Relaxed structures from a DFT study of GaMe3 adsorbed on chlorinated rutile TiO2(110), with 2.6 terminal Cl and 2.6 bridging Cl per nm²

They can include metastable forms and reference structures, such as a clean host or a free molecule. Learned potentials proposed many of the starting structures, and made any amorphous part.

A slab (C3Cl6GaH21O75Ti36), relaxed in r2SCAN+rVV10 with the first 54 atoms held:
142
Lattice="10.9719 0 0 3.3121 10.4601 0 0 0 32" pbc="T T F"
H 0.694 0.504 5
H 3.074 2.247 5
H 5.455 3.991 5
H 7.835 5.734 5
H 10.216 7.477 5
H 12.597 9.221 5
H 6.2 1.511 5.433
O 2.484 1.582 5.391
O 4.865 3.325 5.391
H 8.581 3.255 5.433
H 10.962 4.998 5.433
O 7.245 5.068 5.391
H 2.371 6.741 5.433
O 9.626 6.812 5.391
H 4.751 8.485 5.433
O 12.007 8.555 5.391
H 7.132 10.228 5.433
O 3.415 10.299 5.391
O 6.676 0.872 6.001
O 9.057 2.615 6.001
O 11.438 4.358 6.001
O 2.846 6.102 6.001
O 5.227 7.845 6.001
O 7.608 9.588 6.001
Ti 0 0 7.27
Ti 5.486 0 7.27
O 9.032 0.152 7.27
O 4.321 1.591 7.27
Ti 2.381 1.743 7.27
Ti 7.867 1.743 7.27
O 11.413 1.895 7.27
O 6.701 3.335 7.27
Ti 4.761 3.487 7.27
Ti 10.247 3.487 7.27
O 2.821 3.639 7.27
O 9.082 5.078 7.27
Ti 1.656 5.23 7.27
Ti 7.142 5.23 7.27
O 5.202 5.382 7.27
O 11.463 6.821 7.27
Ti 4.037 6.973 7.27
Ti 9.523 6.973 7.27
O 7.583 7.125 7.27
O 2.871 8.565 7.27
Ti 6.417 8.717 7.27
Ti 11.903 8.717 7.27
O 9.963 8.869 7.27
O 5.252 10.308 7.27
O 6.676 0.872 8.538
O 9.057 2.615 8.538
O 11.438 4.358 8.538
O 2.846 6.102 8.538
O 5.227 7.845 8.538
O 7.608 9.588 8.538
O 2.42 1.745 9.294
O 4.766 3.456 9.293
O 7.167 5.218 9.274
O 9.558 6.976 9.297
O 11.903 8.698 9.288
O 3.335 10.453 9.269
Ti 8.366 6.118 10.444
Ti 13.099 9.56 10.395
O 8.628 0.71 10.529
Ti 1.286 0.918 10.472
O 10.998 2.452 10.528
Ti 9.075 2.615 10.549
O 7.138 2.75 10.545
O 2.417 4.201 10.536
Ti 5.904 4.302 10.454
O 9.505 4.49 10.542
O 4.802 5.945 10.52
Ti 2.863 6.089 10.548
O 11.894 6.246 10.541
O 7.185 7.688 10.527
O 3.3 7.99 10.533
Ti 7.613 9.585 10.529
O 5.688 9.73 10.537
Ti 6.695 0.851 10.569
O 4.766 1.008 10.572
Ti 11.461 4.348 10.591
Ti 5.237 7.832 10.647
O 9.566 9.436 10.551
Ti 3.594 2.614 10.729
Ti 10.71 7.808 10.653
O 2.379 1.719 11.836
O 4.8 3.499 11.834
O 7.164 5.219 11.766
O 9.529 6.96 11.839
O 11.932 8.722 11.837
O 3.311 10.456 11.764
O 11.467 4.351 12.496
O 2.859 6.086 12.489
O 5.241 7.833 12.536
O 7.61 9.565 12.506
O 6.718 0.869 12.582
O 9.066 2.584 12.563
Ti 7.157 5.224 13.531
Ti 3.342 10.452 13.526
Ti 7.887 1.761 13.688
Ti 11.92 8.739 13.74
O 11.416 1.862 13.818
O 6.748 3.342 13.844
O 9.078 5.058 13.802
O 5.257 5.39 13.791
Ti 3.945 6.892 13.788
O 7.571 7.078 13.816
O 2.906 8.585 13.804
Ti 6.486 8.719 13.822
O 9.99 8.855 13.843
O 5.226 10.273 13.811
O 9.072 0.149 13.871
O 4.341 1.597 13.867
O 2.857 3.594 13.864
Ti 10.403 3.567 13.855
Ti 1.708 5.207 13.945
O 11.46 6.838 13.851
Ti 9.559 6.938 13.912
Ti 8.69 10.393 13.873
Ti 2.382 1.71 14.036
Ti 4.785 3.506 14.03
O 11.477 4.366 15.027
O 2.865 6.103 15.005
O 7.593 9.554 14.997
Cl 9.117 2.643 15.647
Cl 6.648 0.825 15.653
Cl 5.229 7.824 15.661
H 12.547 7.764 15.78
H 11.186 9.056 15.842
Cl 2.253 1.596 16.243
Cl 4.878 3.695 16.235
Cl 9.361 6.852 16.23
C 12.104 8.636 16.258
H 12.833 9.409 16.489
H 12.247 5.434 17.475
Ga 11.242 7.744 17.872
H 9.439 9.505 18.273
C 12.033 6.029 18.364
H 2.003 6.193 18.893
C 10.084 8.914 18.924
H 11.372 5.458 19.017
H 10.689 9.604 19.517
H 9.458 8.339 19.608

A slab (C3Cl6GaH21O75Ti36), relaxed in r2SCAN+rVV10 with the first 54 atoms held:
142
Lattice="10.9719 0 0 3.3121 10.4601 0 0 0 32" pbc="T T F"
H 0.694 0.504 5
H 3.074 2.247 5
H 5.455 3.991 5
H 7.835 5.734 5
H 10.216 7.477 5
H 12.597 9.221 5
H 6.2 1.511 5.433
O 2.484 1.582 5.391
O 4.865 3.325 5.391
H 8.581 3.255 5.433
H 10.962 4.998 5.433
O 7.245 5.068 5.391
H 2.371 6.741 5.433
O 9.626 6.812 5.391
H 4.751 8.485 5.433
O 12.007 8.555 5.391
H 7.132 10.228 5.433
O 3.415 10.299 5.391
O 6.676 0.872 6.001
O 9.057 2.615 6.001
O 11.438 4.358 6.001
O 2.846 6.102 6.001
O 5.227 7.845 6.001
O 7.608 9.588 6.001
Ti 0 0 7.27
Ti 5.486 0 7.27
O 9.032 0.152 7.27
O 4.321 1.591 7.27
Ti 2.381 1.743 7.27
Ti 7.867 1.743 7.27
O 11.413 1.895 7.27
O 6.701 3.335 7.27
Ti 4.761 3.487 7.27
Ti 10.247 3.487 7.27
O 2.821 3.639 7.27
O 9.082 5.078 7.27
Ti 1.656 5.23 7.27
Ti 7.142 5.23 7.27
O 5.202 5.382 7.27
O 11.463 6.821 7.27
Ti 4.037 6.973 7.27
Ti 9.523 6.973 7.27
O 7.583 7.125 7.27
O 2.871 8.565 7.27
Ti 6.417 8.717 7.27
Ti 11.903 8.717 7.27
O 9.963 8.869 7.27
O 5.252 10.308 7.27
O 6.676 0.872 8.538
O 9.057 2.615 8.538
O 11.438 4.358 8.538
O 2.846 6.102 8.538
O 5.227 7.845 8.538
O 7.608 9.588 8.538
O 2.421 1.744 9.295
O 4.766 3.456 9.293
O 7.167 5.218 9.274
O 9.559 6.976 9.297
O 11.904 8.697 9.288
O 3.336 10.453 9.269
Ti 8.37 6.115 10.444
Ti 13.098 9.56 10.395
O 8.628 0.71 10.529
Ti 1.288 0.916 10.471
O 10.999 2.451 10.527
Ti 9.076 2.613 10.548
O 7.138 2.75 10.545
O 2.418 4.201 10.535
Ti 5.904 4.303 10.454
O 9.505 4.489 10.543
O 4.802 5.945 10.52
Ti 2.861 6.09 10.547
O 11.894 6.245 10.541
O 7.186 7.687 10.526
O 3.301 7.99 10.533
Ti 7.614 9.581 10.529
O 5.689 9.73 10.537
Ti 6.693 0.853 10.569
O 4.766 1.008 10.572
Ti 11.462 4.346 10.589
Ti 5.238 7.831 10.646
O 9.567 9.436 10.551
Ti 3.594 2.613 10.73
Ti 10.711 7.809 10.655
O 2.38 1.719 11.837
O 4.801 3.499 11.835
O 7.164 5.22 11.766
O 9.529 6.96 11.84
O 11.933 8.722 11.836
O 3.311 10.456 11.764
O 11.467 4.349 12.495
O 2.86 6.086 12.488
O 5.243 7.832 12.535
O 7.612 9.563 12.507
O 6.719 0.869 12.583
O 9.067 2.583 12.564
Ti 7.158 5.224 13.531
Ti 3.344 10.45 13.526
Ti 7.887 1.762 13.689
Ti 11.917 8.742 13.744
O 11.417 1.861 13.818
O 6.748 3.342 13.845
O 9.079 5.057 13.802
O 5.258 5.39 13.792
O 11.461 6.836 13.849
Ti 3.945 6.894 13.786
O 7.573 7.077 13.82
O 2.908 8.585 13.801
Ti 6.488 8.716 13.821
O 9.991 8.854 13.844
O 5.227 10.272 13.809
O 9.073 0.149 13.874
O 4.342 1.596 13.867
O 2.857 3.594 13.863
Ti 10.405 3.565 13.854
Ti 1.709 5.206 13.943
Ti 9.562 6.934 13.913
Ti 8.689 10.394 13.874
Ti 2.384 1.708 14.036
Ti 4.785 3.508 14.029
O 11.478 4.365 15.025
O 2.865 6.103 15.004
O 7.593 9.554 14.998
Cl 9.119 2.642 15.647
Cl 6.649 0.822 15.655
Cl 5.228 7.824 15.661
H 12.551 7.759 15.754
H 11.178 9.04 15.858
Cl 2.253 1.594 16.243
Cl 4.877 3.696 16.235
Cl 9.371 6.85 16.235
C 12.111 8.625 16.244
H 12.838 9.4 16.475
H 12.172 5.336 17.391
Ga 11.304 7.686 17.862
C 12.136 5.97 18.278
H 9.558 9.481 18.367
H 2.191 6.131 18.614
C 10.175 8.822 18.979
H 11.598 5.441 19.066
H 9.523 8.223 19.617
H 10.8 9.444 19.624

A slab (C3Cl6GaH21O75Ti36), relaxed in r2SCAN+rVV10 with the first 54 atoms held:
142
Lattice="10.9719 0 0 3.3121 10.4601 0 0 0 32" pbc="T T F"
H 0.694 0.504 5
H 3.074 2.247 5
H 5.455 3.991 5
H 7.835 5.734 5
H 10.216 7.477 5
H 12.597 9.221 5
H 6.2 1.511 5.433
O 2.484 1.582 5.391
O 4.865 3.325 5.391
H 8.581 3.255 5.433
H 10.962 4.998 5.433
O 7.245 5.068 5.391
H 2.371 6.741 5.433
O 9.626 6.812 5.391
H 4.751 8.485 5.433
O 12.007 8.555 5.391
H 7.132 10.228 5.433
O 3.415 10.299 5.391
O 6.676 0.872 6.001
O 9.057 2.615 6.001
O 11.438 4.358 6.001
O 2.846 6.102 6.001
O 5.227 7.845 6.001
O 7.608 9.588 6.001
Ti 0 0 7.27
Ti 5.486 0 7.27
O 9.032 0.152 7.27
O 4.321 1.591 7.27
Ti 2.381 1.743 7.27
Ti 7.867 1.743 7.27
O 11.413 1.895 7.27
O 6.701 3.335 7.27
Ti 4.761 3.487 7.27
Ti 10.247 3.487 7.27
O 2.821 3.639 7.27
O 9.082 5.078 7.27
Ti 1.656 5.23 7.27
Ti 7.142 5.23 7.27
O 5.202 5.382 7.27
O 11.463 6.821 7.27
Ti 4.037 6.973 7.27
Ti 9.523 6.973 7.27
O 7.583 7.125 7.27
O 2.871 8.565 7.27
Ti 6.417 8.717 7.27
Ti 11.903 8.717 7.27
O 9.963 8.869 7.27
O 5.252 10.308 7.27
O 6.676 0.872 8.538
O 9.057 2.615 8.538
O 11.438 4.358 8.538
O 2.846 6.102 8.538
O 5.227 7.845 8.538
O 7.608 9.588 8.538
O 2.421 1.744 9.294
O 4.766 3.456 9.293
O 7.167 5.217 9.274
O 9.558 6.976 9.297
O 11.903 8.697 9.288
O 3.336 10.452 9.269
Ti 8.368 6.116 10.444
Ti 13.098 9.56 10.395
O 8.628 0.709 10.529
Ti 1.287 0.916 10.471
O 10.999 2.451 10.527
Ti 9.076 2.614 10.548
O 7.138 2.75 10.545
O 2.418 4.201 10.535
Ti 5.904 4.302 10.454
O 9.505 4.489 10.543
O 4.802 5.944 10.52
Ti 2.863 6.089 10.547
O 11.894 6.245 10.541
O 7.186 7.687 10.526
O 3.301 7.99 10.533
Ti 7.615 9.582 10.529
O 5.689 9.73 10.537
Ti 6.695 0.852 10.569
O 4.766 1.008 10.572
Ti 11.463 4.348 10.589
Ti 5.238 7.832 10.646
O 9.566 9.436 10.551
Ti 3.594 2.613 10.729
Ti 10.711 7.808 10.654
O 2.38 1.719 11.836
O 4.801 3.499 11.835
O 7.164 5.22 11.766
O 9.528 6.96 11.839
O 11.933 8.722 11.836
O 3.311 10.456 11.764
O 11.468 4.349 12.496
O 2.86 6.085 12.488
O 5.242 7.832 12.536
O 7.611 9.564 12.507
O 6.719 0.868 12.583
O 9.067 2.582 12.563
Ti 7.159 5.224 13.531
Ti 3.343 10.452 13.526
Ti 7.889 1.759 13.688
Ti 11.923 8.738 13.744
O 11.416 1.861 13.817
O 6.749 3.341 13.844
O 9.079 5.057 13.801
O 5.258 5.389 13.792
O 11.461 6.836 13.849
Ti 3.947 6.89 13.786
O 7.572 7.077 13.819
O 2.907 8.584 13.801
Ti 6.486 8.718 13.821
O 9.991 8.854 13.844
O 5.227 10.272 13.809
O 9.073 0.148 13.874
O 4.342 1.596 13.867
O 2.857 3.594 13.863
Ti 10.402 3.568 13.853
Ti 1.709 5.206 13.944
Ti 9.56 6.94 13.913
Ti 8.69 10.393 13.873
Ti 2.382 1.711 14.035
Ti 4.787 3.504 14.029
O 11.478 4.365 15.026
O 2.865 6.103 15.004
O 7.593 9.554 14.998
Cl 9.118 2.642 15.646
Cl 6.65 0.821 15.654
Cl 5.228 7.825 15.661
H 12.556 7.759 15.759
H 11.18 9.038 15.853
Cl 2.252 1.595 16.243
Cl 4.878 3.695 16.235
Cl 9.365 6.85 16.233
C 12.11 8.625 16.247
H 12.834 9.402 16.481
H 12.147 5.335 17.398
Ga 11.29 7.689 17.861
C 12.111 5.971 18.284
H 9.525 9.47 18.347
H 2.167 6.128 18.622
C 10.153 8.829 18.967
H 11.569 5.446 19.071
H 9.511 8.232 19.616
H 10.772 9.469 19.599

A slab (C3Cl6GaH21O75Ti36), relaxed in r2SCAN+rVV10 with the first 54 atoms held:
142
Lattice="10.9719 0 0 3.3121 10.4601 0 0 0 32" pbc="T T F"
H 0.694 0.504 5
H 3.074 2.247 5
H 5.455 3.991 5
H 7.835 5.734 5
H 10.216 7.477 5
H 12.597 9.221 5
H 6.2 1.511 5.433
O 2.484 1.582 5.391
O 4.865 3.325 5.391
H 8.581 3.255 5.433
H 10.962 4.998 5.433
O 7.245 5.068 5.391
H 2.371 6.741 5.433
O 9.626 6.812 5.391
H 4.751 8.485 5.433
O 12.007 8.555 5.391
H 7.132 10.228 5.433
O 3.415 10.299 5.391
O 6.676 0.872 6.001
O 9.057 2.615 6.001
O 11.438 4.358 6.001
O 2.846 6.102 6.001
O 5.227 7.845 6.001
O 7.608 9.588 6.001
Ti 0 0 7.27
Ti 5.486 0 7.27
O 9.032 0.152 7.27
O 4.321 1.591 7.27
Ti 2.381 1.743 7.27
Ti 7.867 1.743 7.27
O 11.413 1.895 7.27
O 6.701 3.335 7.27
Ti 4.761 3.487 7.27
Ti 10.247 3.487 7.27
O 2.821 3.639 7.27
O 9.082 5.078 7.27
Ti 1.656 5.23 7.27
Ti 7.142 5.23 7.27
O 5.202 5.382 7.27
O 11.463 6.821 7.27
Ti 4.037 6.973 7.27
Ti 9.523 6.973 7.27
O 7.583 7.125 7.27
O 2.871 8.565 7.27
Ti 6.417 8.717 7.27
Ti 11.903 8.717 7.27
O 9.963 8.869 7.27
O 5.252 10.308 7.27
O 6.676 0.872 8.538
O 9.057 2.615 8.538
O 11.438 4.358 8.538
O 2.846 6.102 8.538
O 5.227 7.845 8.538
O 7.608 9.588 8.538
O 2.417 1.744 9.299
O 4.763 3.456 9.295
O 7.163 5.218 9.275
O 9.55 6.97 9.289
O 11.908 8.701 9.279
O 3.342 10.459 9.268
Ti 5.91 4.308 10.445
Ti 13.107 9.571 10.368
O 8.629 0.708 10.528
Ti 1.295 0.926 10.489
O 11 2.453 10.537
Ti 9.072 2.62 10.548
O 7.139 2.751 10.544
O 2.418 4.204 10.543
O 9.504 4.488 10.544
O 4.8 5.946 10.525
Ti 8.362 6.118 10.478
O 11.897 6.248 10.538
O 7.18 7.686 10.531
O 3.296 7.991 10.533
O 9.568 9.437 10.543
Ti 7.612 9.592 10.529
O 5.688 9.731 10.541
Ti 6.699 0.848 10.576
O 4.767 1.01 10.57
Ti 11.465 4.345 10.595
Ti 2.858 6.095 10.559
Ti 5.237 7.83 10.64
Ti 10.675 7.784 10.62
Ti 3.603 2.621 10.732
O 2.384 1.723 11.843
O 4.803 3.5 11.837
O 7.165 5.211 11.771
O 9.53 6.96 11.815
O 11.926 8.723 11.82
O 14.276 10.449 11.769
O 11.468 4.367 12.501
O 2.86 6.093 12.511
O 5.225 7.833 12.537
O 7.622 9.575 12.5
O 6.723 0.871 12.583
O 9.065 2.583 12.567
Ti 7.161 5.225 13.541
Ti 3.332 10.453 13.534
Ti 11.905 8.725 13.637
Ti 7.892 1.754 13.7
O 11.412 1.863 13.814
Ti 10.393 3.576 13.846
O 9.078 5.07 13.83
O 5.261 5.392 13.802
Ti 3.948 6.901 13.806
O 7.573 7.083 13.801
O 2.885 8.58 13.831
Ti 6.48 8.739 13.79
O 9.999 8.859 13.847
O 5.223 10.276 13.803
O 9.067 0.134 13.885
O 4.344 1.6 13.878
O 6.75 3.34 13.853
O 2.856 3.602 13.876
O 11.467 6.85 13.879
Ti 8.696 10.4 13.894
Ti 2.375 1.727 14.041
Ti 4.786 3.506 14.033
Ti 1.693 5.231 13.97
Ti 9.53 6.962 14.039
O 11.475 4.361 15.023
O 7.586 9.556 14.99
O 2.87 6.112 15.053
Cl 9.124 2.643 15.647
Cl 5.258 7.832 15.636
Cl 6.684 0.78 15.66
H 11.813 8.177 15.898
Cl 2.244 1.583 16.244
Cl 4.881 3.684 16.243
Cl 9.367 6.964 16.247
H 13.323 9.104 16.306
C 12.523 8.468 16.684
H 11.208 5.187 17.422
H 11.939 9.046 17.405
Ga 2.287 6.807 17.506
H 1.772 4.323 17.583
C 12.191 5.215 17.886
H 4.715 6.204 18.088
H 4.452 7.919 18.441
C 3.995 6.931 18.468
H 12.066 5.16 18.972
H 3.797 6.668 19.511

A slab (C3Cl6GaH21O75Ti36), relaxed in r2SCAN+rVV10 with the first 54 atoms held:
142
Lattice="10.9719 0 0 3.3121 10.4601 0 0 0 32" pbc="T T F"
H 0.694 0.504 5
H 3.074 2.247 5
H 5.455 3.991 5
H 7.835 5.734 5
H 10.216 7.477 5
H 12.597 9.221 5
H 6.2 1.511 5.433
O 2.484 1.582 5.391
O 4.865 3.325 5.391
H 8.581 3.255 5.433
H 10.962 4.998 5.433
O 7.245 5.068 5.391
H 2.371 6.741 5.433
O 9.626 6.812 5.391
H 4.751 8.485 5.433
O 12.007 8.555 5.391
H 7.132 10.228 5.433
O 3.415 10.299 5.391
O 6.676 0.872 6.001
O 9.057 2.615 6.001
O 11.438 4.358 6.001
O 2.846 6.102 6.001
O 5.227 7.845 6.001
O 7.608 9.588 6.001
Ti 0 0 7.27
Ti 5.486 0 7.27
O 9.032 0.152 7.27
O 4.321 1.591 7.27
Ti 2.381 1.743 7.27
Ti 7.867 1.743 7.27
O 11.413 1.895 7.27
O 6.701 3.335 7.27
Ti 4.761 3.487 7.27
Ti 10.247 3.487 7.27
O 2.821 3.639 7.27
O 9.082 5.078 7.27
Ti 1.656 5.23 7.27
Ti 7.142 5.23 7.27
O 5.202 5.382 7.27
O 11.463 6.821 7.27
Ti 4.037 6.973 7.27
Ti 9.523 6.973 7.27
O 7.583 7.125 7.27
O 2.871 8.565 7.27
Ti 6.417 8.717 7.27
Ti 11.903 8.717 7.27
O 9.963 8.869 7.27
O 5.252 10.308 7.27
O 6.676 0.872 8.538
O 9.057 2.615 8.538
O 11.438 4.358 8.538
O 2.846 6.102 8.538
O 5.227 7.845 8.538
O 7.608 9.588 8.538
O 0.027 0.008 9.302
O 2.412 1.742 9.33
O 4.756 3.461 9.311
O 7.171 5.235 9.3
O 9.544 6.979 9.321
O 11.894 8.7 9.308
Ti 5.968 4.355 10.407
Ti 13.087 9.576 10.393
Ti 1.236 0.89 10.505
Ti 6.683 0.863 10.531
Ti 9.066 2.617 10.52
O 7.131 2.759 10.547
Ti 11.449 4.348 10.521
O 9.506 4.496 10.55
Ti 2.851 6.107 10.5
Ti 8.393 6.136 10.543
O 11.893 6.25 10.549
O 3.298 7.998 10.529
Ti 7.61 9.585 10.509
O 8.629 0.713 10.558
O 4.752 1.017 10.574
O 11.002 2.448 10.551
Ti 3.58 2.613 10.577
O 2.425 4.205 10.558
O 4.802 5.943 10.552
O 7.167 7.687 10.569
Ti 5.23 7.837 10.568
Ti 10.674 7.803 10.6
O 9.557 9.441 10.576
O 5.674 9.731 10.556
O 7.162 5.202 11.806
O 11.935 8.735 11.844
O 3.325 10.422 11.829
O 2.381 1.729 11.884
O 4.818 3.472 11.851
O 9.529 6.974 11.861
O 11.437 4.357 12.502
O 2.85 6.165 12.52
O 6.701 0.892 12.619
O 9.056 2.614 12.603
O 5.174 7.847 12.623
O 7.574 9.59 12.551
Ti 7.167 5.223 13.576
Ti 11.902 8.753 13.634
Ti 3.333 10.429 13.6
Ti 7.89 1.748 13.699
Ti 4.799 3.461 13.689
Ti 2.347 1.821 13.794
O 11.386 1.869 13.831
O 2.878 3.639 13.775
Ti 12.558 5.321 13.805
O 5.248 5.393 13.784
Ti 3.998 6.881 13.784
Ti 6.446 8.785 13.837
O 9.066 0.155 13.911
O 4.315 1.61 13.906
O 6.741 3.364 13.897
Ti 10.377 3.587 13.866
O 9.077 5.097 13.867
O 11.467 6.888 13.891
O 7.559 7.096 13.864
O 2.843 8.572 13.942
O 9.985 8.886 13.88
Ti 8.682 10.396 13.914
Ti 9.473 7.006 14.04
O 5.215 10.328 13.957
O 11.518 4.4 15.011
O 7.582 9.557 15.039
O 2.863 5.873 15.08
Cl 6.649 0.841 15.691
Cl 9.134 2.668 15.684
Cl 5.197 7.782 15.709
H 11.614 8.986 16.073
Cl 2.185 2.191 16.278
Cl 4.974 3.876 16.316
Cl 9.475 6.956 16.276
Ga 2.83 4.498 16.477
H 12.971 7.927 16.536
H 13.173 9.686 16.545
C 12.472 8.873 16.753
H 11.927 5.486 17.782
C 1.976 5.213 18.051
C 11.961 8.939 18.183
H 2.514 6.099 18.387
H 11.261 8.13 18.388
H 11.447 9.883 18.372
H 1.961 4.465 18.841
H 12.788 8.86 18.891

A slab (C3Cl6GaH21O75Ti36, net moment 2 μB), relaxed in r2SCAN+rVV10 with the first 54 atoms held:
142
Lattice="10.9719 0 0 3.3121 10.4601 0 0 0 32" pbc="T T F"
H 0.694 0.504 5
H 3.074 2.247 5
H 5.455 3.991 5
H 7.835 5.734 5
H 10.216 7.477 5
H 12.597 9.221 5
H 6.2 1.511 5.433
O 2.484 1.582 5.391
O 4.865 3.325 5.391
H 8.581 3.255 5.433
H 10.962 4.998 5.433
O 7.245 5.068 5.391
H 2.371 6.741 5.433
O 9.626 6.812 5.391
H 4.751 8.485 5.433
O 12.007 8.555 5.391
H 7.132 10.228 5.433
O 3.415 10.299 5.391
O 6.676 0.872 6.001
O 9.057 2.615 6.001
O 11.438 4.358 6.001
O 2.846 6.102 6.001
O 5.227 7.845 6.001
O 7.608 9.588 6.001
Ti 0 0 7.27
Ti 5.486 0 7.27
O 9.032 0.152 7.27
O 4.321 1.591 7.27
Ti 2.381 1.743 7.27
Ti 7.867 1.743 7.27
O 11.413 1.895 7.27
O 6.701 3.335 7.27
Ti 4.761 3.487 7.27
Ti 10.247 3.487 7.27
O 2.821 3.639 7.27
O 9.082 5.078 7.27
Ti 1.656 5.23 7.27
Ti 7.142 5.23 7.27
O 5.202 5.382 7.27
O 11.463 6.821 7.27
Ti 4.037 6.973 7.27
Ti 9.523 6.973 7.27
O 7.583 7.125 7.27
O 2.871 8.565 7.27
Ti 6.417 8.717 7.27
Ti 11.903 8.717 7.27
O 9.963 8.869 7.27
O 5.252 10.308 7.27
O 6.676 0.872 8.538
O 9.057 2.615 8.538
O 11.438 4.358 8.538
O 2.846 6.102 8.538
O 5.227 7.845 8.538
O 7.608 9.588 8.538
O 0.024 0.01 9.299
O 2.41 1.742 9.327
O 4.756 3.464 9.308
O 7.169 5.236 9.296
O 9.542 6.982 9.318
O 11.895 8.705 9.304
Ti 5.969 4.356 10.407
Ti 13.087 9.575 10.393
Ti 1.236 0.888 10.505
Ti 6.683 0.864 10.527
Ti 9.067 2.617 10.52
O 7.127 2.765 10.549
Ti 11.45 4.347 10.518
Ti 2.852 6.106 10.5
Ti 8.395 6.136 10.543
O 3.293 8.004 10.528
Ti 7.613 9.584 10.505
O 8.63 0.71 10.562
O 4.747 1.023 10.576
O 11.004 2.443 10.553
Ti 3.58 2.612 10.573
O 2.43 4.201 10.562
O 9.502 4.503 10.55
O 4.804 5.94 10.554
O 11.887 6.256 10.552
O 7.17 7.683 10.572
Ti 5.231 7.839 10.569
Ti 10.675 7.8 10.599
O 9.56 9.438 10.579
O 5.67 9.738 10.559
O 7.161 5.204 11.806
O 11.934 8.735 11.844
O 3.326 10.423 11.83
O 2.381 1.73 11.883
O 4.816 3.471 11.851
O 9.529 6.974 11.86
O 11.435 4.359 12.504
O 2.849 6.169 12.521
O 6.7 0.895 12.621
O 9.054 2.616 12.604
O 5.173 7.848 12.624
O 7.572 9.592 12.552
Ti 7.166 5.225 13.575
Ti 11.901 8.755 13.633
Ti 3.332 10.43 13.6
Ti 7.889 1.749 13.701
Ti 4.799 3.463 13.687
Ti 2.347 1.824 13.792
O 11.386 1.871 13.831
O 2.877 3.64 13.773
Ti 12.557 5.322 13.803
O 5.246 5.394 13.784
Ti 3.996 6.883 13.785
Ti 6.445 8.788 13.837
O 9.065 0.156 13.913
O 4.313 1.612 13.907
O 6.739 3.366 13.898
Ti 10.376 3.588 13.865
O 9.076 5.1 13.867
O 11.465 6.89 13.892
O 7.558 7.097 13.865
O 2.841 8.574 13.943
O 9.984 8.886 13.88
Ti 8.681 10.398 13.913
Ti 9.472 7.007 14.043
O 5.214 10.33 13.958
O 11.517 4.402 15.012
O 7.581 9.559 15.041
O 2.861 5.872 15.081
Cl 6.647 0.843 15.691
Cl 9.133 2.671 15.685
Cl 5.195 7.784 15.71
H 11.606 8.995 16.071
Cl 2.183 2.194 16.277
Cl 4.972 3.877 16.315
Cl 9.472 6.957 16.278
Ga 2.829 4.5 16.477
H 12.945 7.914 16.534
H 13.177 9.669 16.543
C 12.462 8.869 16.751
H 11.933 5.494 17.789
C 1.982 5.218 18.054
C 11.952 8.944 18.182
H 2.525 6.103 18.387
H 11.24 8.145 18.387
H 11.452 9.895 18.37
H 1.968 4.471 18.845
H 12.778 8.852 18.889
